Relaxed crystal structures

CaCu2O3 (Cmmm), relaxed in r2SCAN:
{"group": "Cmmm", "cell": {"a": 3.871, "b": 11.393, "c": 3.224}, "sites": [["Ca", "2c", 0.5, 0, 0.5], ["Cu", "4i", 0, 0.1661, 0], ["O", "2a", 0, 0, 0], ["O", "4i", 0, 0.334, 0]]}
